Relaxed structures from a DFT study of an adlayer of C2H5 on Al/Co-terminated CoAl(110)

They can include metastable forms and reference structures, such as a clean host or a free molecule. Learned potentials proposed many of the starting structures, and made any amorphous part.

A slab (Al32C16Co32H40), relaxed in rev-vdW-DF2 with the first 32 atoms held:
120
Lattice="9.8332 0 0 -3.2777 9.2708 0 0 0 25" pbc="T T F"
Al 0 0 6
Co 2.458 0 6
Al 4.917 0 6
Co 7.375 0 6
Co -0.819 2.318 6
Al 1.639 2.318 6
Co 4.097 2.318 6
Al 6.555 2.318 6
Al -1.639 4.635 6
Co 0.819 4.635 6
Al 3.278 4.635 6
Co 5.736 4.635 6
Co -2.458 6.953 6
Al 0 6.953 6
Co 2.458 6.953 6
Al 4.917 6.953 6
Co 0.819 1.159 8.007
Al 3.278 1.159 8.007
Co 5.736 1.159 8.007
Al 8.194 1.159 8.007
Al 0 3.477 8.007
Co 2.458 3.477 8.007
Al 4.917 3.477 8.007
Co 7.375 3.477 8.007
Co -0.819 5.794 8.007
Al 1.639 5.794 8.007
Co 4.097 5.794 8.007
Al 6.555 5.794 8.007
Al -1.639 8.112 8.007
Co 0.819 8.112 8.007
Al 3.278 8.112 8.007
Co 5.736 8.112 8.007
Al 4.925 0.014 10.024
Co 7.34 0.002 10.014
Al 9.827 0 10.016
Co -0.797 2.314 10.001
Al 1.647 2.332 10.024
Co 4.062 2.32 10.013
Al 6.549 2.318 10.016
Al -1.631 4.65 10.024
Co 0.784 4.637 10.014
Al 3.271 4.635 10.016
Co 5.758 4.632 10.001
Co 2.481 6.949 10.001
Al -0.007 6.953 10.016
Al 4.925 6.967 10.024
Co 7.34 6.955 10.014
Co -0.797 9.267 10.001
Al 8.204 1.152 11.946
Al 4.926 3.47 11.945
Al 1.648 5.788 11.945
Al -1.629 8.106 11.945
Co 0.866 1.177 11.952
Co 7.421 3.494 11.952
Co 4.143 5.812 11.951
Co 0.866 8.13 11.952
Al 3.267 1.157 12.071
Co 5.739 1.248 12.076
Al -0.011 3.475 12.07
Co 2.461 3.566 12.076
Al 6.545 5.792 12.07
Co -0.817 5.883 12.077
Al 3.267 8.11 12.07
Co 5.739 8.201 12.077
H 0.976 1.02 13.723
H 7.53 3.341 13.722
H 4.254 5.66 13.721
H 0.977 7.975 13.723
C 2.02 1.47 13.822
C -1.258 3.79 13.821
C 5.3 6.107 13.82
C 2.022 8.422 13.821
C 8.553 0.001 13.892
H 8.613 1.117 13.883
C 5.275 2.317 13.891
H 5.334 3.433 13.883
C 1.998 4.636 13.892
H 2.056 5.752 13.883
C -1.28 6.955 13.892
H -1.22 8.071 13.883
H 5.105 0.19 14.067
H 4.211 2.171 14.093
H 1.824 2.508 14.067
H 0.934 4.488 14.093
H -1.455 4.828 14.066
H -2.345 6.809 14.093
H 5.105 7.146 14.064
H 4.21 9.127 14.093
H 7.065 1.67 15.043
H -0.159 2.212 14.975
H 3.789 3.988 15.041
H 6.393 4.527 14.977
H 0.51 6.304 15.041
H 3.123 6.845 14.974
H -2.769 8.623 15.042
H -0.154 9.165 14.974
C 2.609 0.849 15.11
C -0.671 3.17 15.109
C 5.885 5.487 15.11
C 2.609 7.801 15.109
C 6.019 1.946 15.191
C 2.743 4.265 15.191
C -0.536 6.584 15.191
C 6.018 8.901 15.192
H 3.338 1.531 15.564
H 0.062 3.849 15.563
H 6.62 6.164 15.561
H 3.34 8.481 15.564
H 5.532 1.098 15.69
H 2.256 3.417 15.69
H -1.025 5.738 15.691
H 5.53 8.054 15.691
H 9.272 0.461 15.918
H 1.823 0.704 15.87
H 5.993 2.777 15.918
H 8.377 3.028 15.87
H 2.718 5.096 15.917
H 5.099 5.35 15.871
H -0.558 7.415 15.917
H 1.824 7.656 15.869

A slab (Al32C18Co32H45), relaxed in rev-vdW-DF2 with the first 32 atoms held:
127
Lattice="9.8332 0 0 -3.2777 9.2708 0 0 0 25" pbc="T T F"
Al 0 0 6
Co 2.458 0 6
Al 4.917 0 6
Co 7.375 0 6
Co -0.819 2.318 6
Al 1.639 2.318 6
Co 4.097 2.318 6
Al 6.555 2.318 6
Al -1.639 4.635 6
Co 0.819 4.635 6
Al 3.278 4.635 6
Co 5.736 4.635 6
Co -2.458 6.953 6
Al 0 6.953 6
Co 2.458 6.953 6
Al 4.917 6.953 6
Co 0.819 1.159 8.007
Al 3.278 1.159 8.007
Co 5.736 1.159 8.007
Al 8.194 1.159 8.007
Al 0 3.477 8.007
Co 2.458 3.477 8.007
Al 4.917 3.477 8.007
Co 7.375 3.477 8.007
Co -0.819 5.794 8.007
Al 1.639 5.794 8.007
Co 4.097 5.794 8.007
Al 6.555 5.794 8.007
Al -1.639 8.112 8.007
Co 0.819 8.112 8.007
Al 3.278 8.112 8.007
Co 5.736 8.112 8.007
Co 2.444 0.031 10.041
Al 9.823 0.011 10.033
Co -0.825 2.332 9.975
Al 1.619 2.292 10.016
Al 6.509 2.341 10.017
Al -1.626 4.627 9.986
Co 0.841 4.636 10.027
Al 3.296 4.621 10.032
Co 5.747 4.627 9.992
Co -2.458 6.968 9.977
Al 0.012 6.95 9.955
Al 4.932 6.967 9.982
Al 1.62 9.26 10.01
Co 4.099 9.257 10.021
Co 4.087 2.31 10.066
Co 2.466 6.94 10.078
Co 5.606 1.174 11.927
Al 8.115 1.25 11.887
Co 2.551 3.329 11.924
Al 6.671 5.73 11.927
Co -0.702 5.801 11.893
Co 4.198 5.834 11.899
Co 0.722 8.038 11.909
Al -0.009 3.498 12.024
Co 7.36 3.504 11.995
Al -1.664 8.111 11.969
Co 5.762 7.963 12.117
Al 3.289 8.142 12.106
Co 0.672 1.094 12.159
Al 1.783 5.728 12.395
Al 3.222 1.007 12.701
Al 4.987 3.402 12.792
H 2.401 3.256 13.55
H 4.434 5.79 13.503
C -0.512 7.146 13.46
C 9.139 0.443 13.629
H 5.667 0.969 13.604
C 1.293 2.846 13.574
H -0.455 5.978 13.554
C 5.426 6.431 13.602
H 5.483 8.634 13.635
H 8.122 0.913 13.722
H 6.175 5.613 13.779
H 0.512 7.387 13.8
C 2.727 9.137 13.812
H 1.509 1.809 13.894
H 1.755 8.633 13.871
C 7.624 3.262 14.023
H 8.577 2.735 14.115
H 2.937 6.837 14.333
H 6.874 2.529 14.353
C 2.171 6.061 14.442
H -2.443 7.126 14.388
H -1.609 8.663 14.547
H 0.302 4.502 14.609
H 2.742 5.149 14.637
C -1.476 7.583 14.553
C 3.393 0.779 14.838
C 0.782 3.553 14.836
H -1.485 5.178 14.8
H 4.312 1.368 14.862
H 3.544 3.174 14.867
C 4.555 3.597 14.858
H 4.367 4.667 14.912
H 0.454 9.013 14.888
C -0.204 0.618 15.086
C 7.669 4.369 15.069
C 5.224 6.887 15.071
H 4.745 7.854 15.146
H 0.813 0.981 15.156
C 6.402 0.011 15.297
H 6.691 4.81 15.265
H 0.076 2.944 15.398
H 7.359 0.501 15.48
H 1.622 3.766 15.514
H 8.995 1.336 15.622
H 4.587 6.182 15.625
H 6.172 6.925 15.618
H -1.12 7.296 15.557
C 1.416 6.411 15.736
H 6.311 8.958 15.657
H 5.647 0.599 15.834
H 1.121 7.469 15.788
H 3.137 8.306 15.793
H 0.506 5.823 15.918
H 8.016 3.973 16.043
C 2.738 1.013 16.213
H 6.105 2.613 16.164
C 5.196 3.224 16.22
H 2.283 2.005 16.351
H 1.98 0.261 16.468
H 2.071 6.238 16.613
H 5.47 4.126 16.789
H 4.485 2.677 16.852
H 3.51 0.914 16.998

A slab (Al32C18Co32H45), relaxed in rev-vdW-DF2 with the first 32 atoms held:
127
Lattice="9.8332 0 0 -3.2777 9.2708 0 0 0 25" pbc="T T F"
Al 0 0 6
Co 2.458 0 6
Al 4.917 0 6
Co 7.375 0 6
Co -0.819 2.318 6
Al 1.639 2.318 6
Co 4.097 2.318 6
Al 6.555 2.318 6
Al -1.639 4.635 6
Co 0.819 4.635 6
Al 3.278 4.635 6
Co 5.736 4.635 6
Co -2.458 6.953 6
Al 0 6.953 6
Co 2.458 6.953 6
Al 4.917 6.953 6
Co 0.819 1.159 8.007
Al 3.278 1.159 8.007
Co 5.736 1.159 8.007
Al 8.194 1.159 8.007
Al 0 3.477 8.007
Co 2.458 3.477 8.007
Al 4.917 3.477 8.007
Co 7.375 3.477 8.007
Co -0.819 5.794 8.007
Al 1.639 5.794 8.007
Co 4.097 5.794 8.007
Al 6.555 5.794 8.007
Al -1.639 8.112 8.007
Co 0.819 8.112 8.007
Al 3.278 8.112 8.007
Co 5.736 8.112 8.007
Co 5.731 4.623 9.947
Al 4.905 0.009 9.996
Co 7.384 0.049 10.011
Al 1.659 2.306 10.013
Co 4.072 2.318 10.018
Co 8.989 2.276 10.047
Al 8.204 4.599 10.011
Co 0.834 4.664 9.993
Al 3.278 4.662 9.968
Co -2.433 6.955 10.018
Co 2.437 6.951 9.989
Al 4.906 6.982 9.959
Al 6.561 2.313 10.066
Al -0.004 6.928 10.052
Co -0.795 9.252 10.068
Al 6.55 9.25 10.083
Al 6.53 5.743 11.841
Al 0.084 3.434 11.862
Al 4.941 3.495 11.945
Co 2.569 3.635 11.935
Co 4.13 5.856 11.884
Al 3.272 8.169 11.913
Co 5.701 1.097 11.965
Co 0.824 1.206 11.973
Co 5.627 7.93 12.035
Co 0.885 8.052 11.967
Co -0.882 5.578 12.069
Al -1.604 8.081 12.088
Al 3.248 1.188 12.219
Co 7.305 3.5 12.167
Al 1.675 5.821 12.218
Al 8.117 1.062 12.554
H 3.815 6.27 13.556
H 0.703 0.55 13.678
H 5.758 1.634 13.698
H 2.041 3.226 13.685
H 8.149 3.346 13.668
H -0.006 3.355 13.724
C -0.83 4.121 13.66
C 4.412 7.257 13.668
C 4.659 1.392 13.825
C 6.096 4.15 13.842
H 5.005 4.359 13.768
H -1.909 6.242 13.812
H 6.663 7.4 13.76
H 0.651 8.159 13.752
C 1.71 1.014 13.869
C 2.298 4.292 13.857
H 6.459 5.188 13.92
C 0.948 7.075 13.896
C -2.076 7.333 13.936
H 3.573 7.966 13.891
H 4.186 2.373 13.972
H -0.021 6.602 14.025
H 2.318 0.127 14.079
H 1.34 4.745 14.124
H 9.201 0.198 14.595
C 8.427 0.974 14.656
H 9.006 1.891 14.817
C 4.577 0.631 15.133
C 3.17 4.358 15.109
C -0.829 4.623 15.118
H 5.682 6.188 15.124
C 5.042 7.069 15.07
C 1.611 1.759 15.2
H 1.019 2.678 15.179
H 3.872 3.527 15.174
C 6.293 3.558 15.241
H 3.747 5.271 15.228
H 2.126 9.205 15.207
H 3.646 0.077 15.281
H -0.004 5.302 15.332
C 1.622 6.974 15.266
H 2.625 7.389 15.329
H 7.266 3.097 15.38
H -1.745 5.146 15.387
C -1.816 7.69 15.402
H 5.634 7.925 15.38
H 5.554 2.795 15.472
H 2.594 2.015 15.601
H 1.693 5.943 15.61
H -0.758 7.843 15.639
H -2.34 8.607 15.69
H -0.728 3.775 15.818
H 4.271 6.942 15.845
C 7.687 0.692 15.972
H 1.13 1.117 15.957
H 4.659 1.304 16.006
H 2.539 4.269 16.012
H 6.181 4.341 16.012
H 1.027 7.494 16.034
H 3.856 9.019 15.976
H -2.182 6.907 16.089
H 6.976 1.465 16.272
H 8.425 0.61 16.795

A slab (Al32C18Co32H45), relaxed in rev-vdW-DF2 with the first 32 atoms held:
127
Lattice="9.8332 0 0 -3.2777 9.2708 0 0 0 25" pbc="T T F"
Al 0 0 6
Co 2.458 0 6
Al 4.917 0 6
Co 7.375 0 6
Co -0.819 2.318 6
Al 1.639 2.318 6
Co 4.097 2.318 6
Al 6.555 2.318 6
Al -1.639 4.635 6
Co 0.819 4.635 6
Al 3.278 4.635 6
Co 5.736 4.635 6
Co -2.458 6.953 6
Al 0 6.953 6
Co 2.458 6.953 6
Al 4.917 6.953 6
Co 0.819 1.159 8.007
Al 3.278 1.159 8.007
Co 5.736 1.159 8.007
Al 8.194 1.159 8.007
Al 0 3.477 8.007
Co 2.458 3.477 8.007
Al 4.917 3.477 8.007
Co 7.375 3.477 8.007
Co -0.819 5.794 8.007
Al 1.639 5.794 8.007
Co 4.097 5.794 8.007
Al 6.555 5.794 8.007
Al -1.639 8.112 8.007
Co 0.819 8.112 8.007
Al 3.278 8.112 8.007
Co 5.736 8.112 8.007
Co 5.732 4.622 9.947
Al 4.906 0.008 9.996
Co 7.385 0.047 10.011
Al 1.661 2.305 10.013
Co 4.074 2.317 10.018
Co 8.991 2.275 10.047
Al 8.206 4.598 10.011
Co 0.836 4.662 9.993
Al 3.28 4.661 9.968
Co -2.432 6.953 10.019
Co 2.438 6.95 9.989
Al 4.907 6.98 9.958
Al 6.563 2.312 10.065
Al -0.003 6.927 10.052
Al 6.551 9.249 10.083
Co -0.794 9.25 10.069
Al 6.534 5.74 11.842
Al 0.087 3.431 11.863
Al 4.944 3.493 11.945
Co 2.574 3.634 11.936
Co 4.135 5.856 11.884
Al 3.274 8.167 11.913
Co 5.703 1.095 11.965
Co 0.825 1.203 11.974
Co 5.63 7.929 12.033
Co 0.887 8.05 11.966
Co -0.877 5.575 12.068
Al -1.602 8.077 12.09
Al 3.249 1.185 12.219
Co 7.309 3.497 12.165
Al 1.678 5.819 12.215
Al 8.118 1.061 12.558
H 3.819 6.264 13.556
H 0.706 0.546 13.68
H 5.76 1.631 13.696
H 2.046 3.222 13.686
H 8.157 3.35 13.67
H 0.003 3.353 13.725
C -0.82 4.122 13.664
C 4.416 7.251 13.665
C 4.661 1.388 13.824
C 6.105 4.144 13.843
H 5.012 4.349 13.771
H -1.904 6.238 13.817
H 6.67 7.399 13.764
H 0.661 8.156 13.752
C 1.713 1.009 13.872
C 2.307 4.286 13.858
H 6.465 5.183 13.92
C 0.956 7.071 13.896
C -2.07 7.329 13.941
H 3.578 7.962 13.889
H 4.188 2.369 13.972
H -0.013 6.599 14.026
H 2.321 0.122 14.08
H 1.349 4.741 14.124
H 9.208 0.196 14.597
C 8.433 0.97 14.658
H 9.009 1.889 14.817
C 4.583 0.628 15.134
C 3.178 4.35 15.11
C -0.817 4.621 15.123
H 5.688 6.184 15.122
C 5.047 7.064 15.067
C 1.615 1.754 15.202
H 1.028 2.677 15.18
H 3.881 3.519 15.174
C 6.305 3.551 15.24
H 3.756 5.263 15.23
H 2.136 9.206 15.209
H 3.654 0.07 15.282
H 0.008 5.301 15.337
C 1.632 6.97 15.265
H 2.632 7.394 15.327
H 7.28 3.095 15.379
H -1.733 5.144 15.393
C -1.811 7.686 15.407
H 5.637 7.921 15.376
H 5.57 2.784 15.47
H 2.599 2.006 15.605
H 1.711 5.94 15.606
H -0.753 7.837 15.645
H -2.334 8.603 15.694
H -0.716 3.773 15.822
H 4.276 6.937 15.841
C 7.695 0.687 15.976
H 1.129 1.115 15.958
H 4.661 1.303 16.005
H 2.548 4.26 16.013
H 6.19 4.333 16.013
H 1.034 7.485 16.035
H 3.865 9.014 15.98
H -2.179 6.903 16.093
H 6.986 1.46 16.279
H 8.436 0.605 16.797

A slab (Al32C18Co32H45), relaxed in rev-vdW-DF2 with the first 32 atoms held:
127
Lattice="9.8332 0 0 -3.2777 9.2708 0 0 0 25" pbc="T T F"
Al 0 0 6
Co 2.458 0 6
Al 4.917 0 6
Co 7.375 0 6
Co -0.819 2.318 6
Al 1.639 2.318 6
Co 4.097 2.318 6
Al 6.555 2.318 6
Al -1.639 4.635 6
Co 0.819 4.635 6
Al 3.278 4.635 6
Co 5.736 4.635 6
Co -2.458 6.953 6
Al 0 6.953 6
Co 2.458 6.953 6
Al 4.917 6.953 6
Co 0.819 1.159 8.007
Al 3.278 1.159 8.007
Co 5.736 1.159 8.007
Al 8.194 1.159 8.007
Al 0 3.477 8.007
Co 2.458 3.477 8.007
Al 4.917 3.477 8.007
Co 7.375 3.477 8.007
Co -0.819 5.794 8.007
Al 1.639 5.794 8.007
Co 4.097 5.794 8.007
Al 6.555 5.794 8.007
Al -1.639 8.112 8.007
Co 0.819 8.112 8.007
Al 3.278 8.112 8.007
Co 5.736 8.112 8.007
Al 3.28 4.638 9.936
Co 7.376 0.022 10.033
Al 1.643 2.311 9.986
Co 4.084 2.3 9.958
Al 6.578 2.309 10.04
Al -1.63 4.634 10.035
Co 5.729 4.634 9.953
Co 0.82 4.656 9.986
Al 4.9 6.95 10.017
Co 2.452 6.965 9.963
Al 1.641 9.268 10.004
Co 8.998 2.3 10.057
Co -2.447 6.953 10.061
Al -0.013 6.958 10.056
Co -0.795 9.25 10.06
Al 6.538 9.265 10.119
Al 4.97 3.384 11.913
Al 0.054 3.486 11.948
Co 2.572 3.523 11.881
Co 4.002 5.618 11.926
Al 6.506 5.711 11.946
Co 5.71 1.13 11.985
Co 0.897 1.289 11.983
Co 7.366 3.522 12.014
Al 1.637 5.852 11.951
Co 0.923 8.107 12.038
Al 3.284 8.098 11.998
Al 3.305 1.22 12.093
Co 5.618 7.929 12.077
Al -1.639 8.127 12.088
Co -0.768 5.704 12.155
Al 8.213 1.157 12.522
H 2.35 3.804 13.527
C 2.841 4.855 13.568
H 0.961 0.6 13.718
H 5.798 5.304 13.747
C 1.869 1.252 13.845
H 0.419 3.614 13.826
H 5.403 3.676 13.84
C 6.312 4.307 13.781
H 1.94 5.457 13.842
H 3.785 6.968 13.835
C -0.285 4.481 13.905
H -1.6 6.283 13.94
H 6.857 7.3 13.862
C 4.593 7.721 13.897
H 2.63 0.481 14.048
C 5.67 1.301 13.999
H -1.256 3.985 13.967
C -1.882 7.363 13.976
C 1.146 7.639 14.014
H 0.541 8.566 13.958
H 6.43 2.064 14.134
H 0.432 6.822 14.086
H 4.071 8.667 14.099
H 6.182 0.37 14.237
H 9.413 0.588 14.611
C 8.563 1.279 14.605
H 9.015 2.274 14.619
H 3.882 2.244 14.782
C 3.559 4.78 14.933
C 4.626 1.509 15.07
H 2.06 3.072 15.135
H 4.118 3.857 15.051
H 4.257 5.592 15.093
C 1.708 2.04 15.154
C 6.852 4.265 15.221
H 4.077 0.6 15.343
C 0.036 4.967 15.333
H 5.855 6.524 15.296
C 5.257 7.438 15.26
C 1.924 7.644 15.318
H 7.528 3.434 15.416
H 2.555 6.765 15.447
C -1.583 7.909 15.377
H 0.665 2.076 15.47
H 1.08 5.24 15.487
H 7.385 5.187 15.47
H 2.55 8.521 15.487
H -0.525 8.102 15.569
H 5.907 8.254 15.569
H -2.106 8.853 15.558
H -0.563 5.822 15.652
H 2.845 4.8 15.773
H 6.014 4.181 15.935
C 7.879 1.098 15.971
H 2.255 1.545 15.969
H 5.095 1.865 16.007
H -0.179 4.146 16.04
H 4.484 7.348 16.042
H 7.375 0.135 16.1
H 7.132 1.861 16.205
H -1.931 7.213 16.162
H 1.208 7.613 16.163
H 8.64 1.15 16.777

A slab (Al32C20Co32H50), relaxed in rev-vdW-DF2 with the first 32 atoms held:
134
Lattice="9.8332 0 0 -3.2777 9.2708 0 0 0 25" pbc="T T F"
Al 0 0 6
Co 2.458 0 6
Al 4.917 0 6
Co 7.375 0 6
Co -0.819 2.318 6
Al 1.639 2.318 6
Co 4.097 2.318 6
Al 6.555 2.318 6
Al -1.639 4.635 6
Co 0.819 4.635 6
Al 3.278 4.635 6
Co 5.736 4.635 6
Co -2.458 6.953 6
Al 0 6.953 6
Co 2.458 6.953 6
Al 4.917 6.953 6
Co 0.819 1.159 8.007
Al 3.278 1.159 8.007
Co 5.736 1.159 8.007
Al 8.194 1.159 8.007
Al 0 3.477 8.007
Co 2.458 3.477 8.007
Al 4.917 3.477 8.007
Co 7.375 3.477 8.007
Co -0.819 5.794 8.007
Al 1.639 5.794 8.007
Co 4.097 5.794 8.007
Al 6.555 5.794 8.007
Al -1.639 8.112 8.007
Co 0.819 8.112 8.007
Al 3.278 8.112 8.007
Co 5.736 8.112 8.007
Al 4.889 6.967 9.95
Co 2.469 0.013 9.998
Al 1.66 2.314 9.955
Al 6.573 2.333 9.997
Co 9.014 2.309 10.01
Al -1.634 4.632 10.018
Al 3.267 4.626 9.995
Co 5.731 4.597 10.05
Co 0.814 4.659 10.014
Al 0.002 6.926 9.981
Co 2.434 6.961 10.033
Co 7.365 6.951 9.966
Al -3.271 9.268 10.032
Al 4.925 -0.001 10.051
Co 7.399 0.002 10.086
Co 4.109 2.32 10.055
Co 3.911 5.922 11.844
Co 5.725 1.294 11.917
Co 2.462 3.424 11.899
Al 0.011 3.501 11.942
Al 6.555 5.791 11.87
Co 0.805 7.984 11.942
Al -1.613 8.097 11.862
Al 8.363 1.107 12.037
Co 1.076 1.303 12.014
Co 7.393 3.401 12.135
Co -0.809 5.772 12.145
Co 5.537 7.874 12.053
Al 4.821 3.53 12.462
Al 3.159 8.208 12.615
Al 3.455 1.057 12.716
Al 1.687 5.694 12.701
H 0.93 0.338 13.345
C 9.609 0.19 13.44
H 4.003 6.151 13.439
H 6.422 8.314 13.407
H 5.856 1.601 13.493
C 1.417 2.651 13.525
H 2.285 3.461 13.529
C 5.16 6.442 13.469
C 7.017 1.884 13.553
H 5.599 5.421 13.562
C -0.345 7.276 13.582
H 0.572 8.03 13.57
H 7.489 0.888 13.711
H 7.081 4.255 13.657
C 7.864 5.088 13.747
H 7.235 5.987 13.77
H 1.923 1.905 14.149
H 0.161 6.444 14.096
H -0.636 2.844 14.213
H 0.282 4.339 14.253
H 3.897 4.693 14.339
C 0.352 3.263 14.413
H 5.597 0.159 14.481
H 3.662 3.033 14.528
H -1.357 8.951 14.538
C 4.446 3.789 14.557
H -2.238 7.431 14.662
H 1.899 7.792 14.654
C -1.248 7.88 14.657
C 2.762 8.463 14.686
C 3.613 0.965 14.928
C 1.964 5.569 14.9
H 2.902 6.13 14.904
C 5.232 6.836 14.945
C 9.42 0.405 14.952
H 4.571 1.48 15.047
C 7 2.33 15.02
H 2.264 4.525 15.004
H 6.593 3.319 15.138
H 4.894 7.845 15.093
H 0.575 9.191 15.12
H 8.37 0.381 15.23
C -1.602 5.049 15.249
H -0.006 1.354 15.286
H 6.245 6.728 15.343
H 7.995 2.298 15.462
H 0.587 3.13 15.481
H -0.819 5.76 15.483
H 6.385 1.647 15.618
H -1.29 4.088 15.64
H 4.605 6.186 15.561
H 6.638 8.907 15.555
H -0.828 7.737 15.664
H 7.353 5.339 15.846
C 2.756 1.412 16.129
H 2.504 2.484 16.127
C 4.791 3.893 16.059
H 1.815 0.854 16.222
C 3.12 8.5 16.187
H 5.666 4.508 16.307
C 1.316 5.894 16.263
H 0.834 6.882 16.332
H 4.954 2.914 16.53
H 3.971 9.137 16.465
H 3.934 4.351 16.59
H 0.586 5.136 16.575
H 3.329 7.51 16.608
H 2.251 8.899 16.746
H 2.094 5.888 17.047
H 3.311 1.233 17.068

A slab (Al32C20Co32H50), relaxed in rev-vdW-DF2 with the first 32 atoms held:
134
Lattice="9.8332 0 0 -3.2777 9.2708 0 0 0 25" pbc="T T F"
Al 0 0 6
Co 2.458 0 6
Al 4.917 0 6
Co 7.375 0 6
Co -0.819 2.318 6
Al 1.639 2.318 6
Co 4.097 2.318 6
Al 6.555 2.318 6
Al -1.639 4.635 6
Co 0.819 4.635 6
Al 3.278 4.635 6
Co 5.736 4.635 6
Co -2.458 6.953 6
Al 0 6.953 6
Co 2.458 6.953 6
Al 4.917 6.953 6
Co 0.819 1.159 8.007
Al 3.278 1.159 8.007
Co 5.736 1.159 8.007
Al 8.194 1.159 8.007
Al 0 3.477 8.007
Co 2.458 3.477 8.007
Al 4.917 3.477 8.007
Co 7.375 3.477 8.007
Co -0.819 5.794 8.007
Al 1.639 5.794 8.007
Co 4.097 5.794 8.007
Al 6.555 5.794 8.007
Al -1.639 8.112 8.007
Co 0.819 8.112 8.007
Al 3.278 8.112 8.007
Co 5.736 8.112 8.007
Al 0.01 0.004 10.016
Co -0.817 2.33 9.978
Al 1.646 2.268 9.979
Co 4.091 2.318 10.038
Al 6.555 2.358 9.977
Al -1.629 4.64 10.017
Co 0.828 4.628 10.017
Al 3.268 4.622 10.023
Al 0.007 6.903 9.978
Co -2.456 6.965 9.978
Co 2.453 6.954 10.039
Al 4.916 6.993 9.977
Co -0.811 9.264 10.016
Al 1.629 9.257 10.023
Co 5.736 4.629 10.061
Co 4.097 9.264 10.061
Al 8.234 1.192 11.886
Co 5.655 1.3 11.853
Co 2.456 3.301 11.92
Al 6.595 5.827 11.887
Co 4.017 5.935 11.854
Co 0.817 7.936 11.92
Al 0.051 3.444 11.952
Al -1.588 8.079 11.951
Co 0.903 1.076 12.143
Co 7.445 3.442 12.131
Co -0.736 5.712 12.142
Co 5.807 8.077 12.131
Al 4.849 3.54 12.412
Al 3.209 8.176 12.412
Al 3.41 0.989 12.687
Al 1.771 5.625 12.688
H 5.787 1.696 13.432
H 4.149 6.332 13.433
C 6.96 1.856 13.486
H 2.332 3.319 13.535
C 5.322 6.491 13.488
H 0.692 7.955 13.535
H 7.307 0.801 13.585
C 1.44 2.518 13.554
H 5.668 5.436 13.587
C -0.199 7.153 13.554
H 7.149 4.221 13.669
H 5.511 8.857 13.669
C 9.596 0.401 13.753
H 8.975 1.3 13.785
C 7.957 5.036 13.753
H 7.336 5.934 13.784
H 1.967 1.762 14.154
H 0.328 6.398 14.153
H 5.585 0.023 14.256
H -0.576 2.833 14.33
H 0.43 4.255 14.334
H 3.943 4.657 14.254
H -2.215 7.468 14.331
H -1.21 8.89 14.336
H 3.763 2.994 14.515
C 0.444 3.178 14.49
C 4.526 3.776 14.491
H 2.124 7.63 14.513
C -1.195 7.812 14.491
C 2.888 8.411 14.492
C 3.731 0.883 14.912
H 4.697 1.396 14.897
C 2.092 5.521 14.912
H 3.058 6.03 14.898
C 7.044 2.239 14.966
C 5.406 6.876 14.967
H 6.786 3.268 15.146
H 2.339 4.467 15.059
H 5.147 7.905 15.146
H 0.701 9.101 15.059
C 0.151 0.363 15.252
C -1.487 4.999 15.251
H 8.042 2.052 15.371
H 6.404 6.69 15.372
H 0.986 1.022 15.458
H -0.648 5.654 15.455
H 6.36 1.627 15.56
H 0.691 3.018 15.551
H 4.722 6.264 15.561
H -0.947 7.652 15.552
H -1.243 4.025 15.666
H -2.879 8.661 15.666
H 9.144 0.733 15.859
H 7.508 5.373 15.859
C 4.925 3.944 15.972
C 3.284 8.575 15.973
C 3.084 1.317 16.248
H 2.591 2.303 16.233
H 5.806 4.568 16.16
C 1.445 5.955 16.247
H 0.95 6.94 16.231
H 4.164 9.199 16.166
H 5.109 2.987 16.471
H 4.086 4.418 16.517
H 3.468 7.617 16.471
H 2.443 9.047 16.519
H 2.362 0.579 16.62
H 0.724 5.216 16.621
H 3.862 1.383 17.029
H 2.223 6.024 17.027
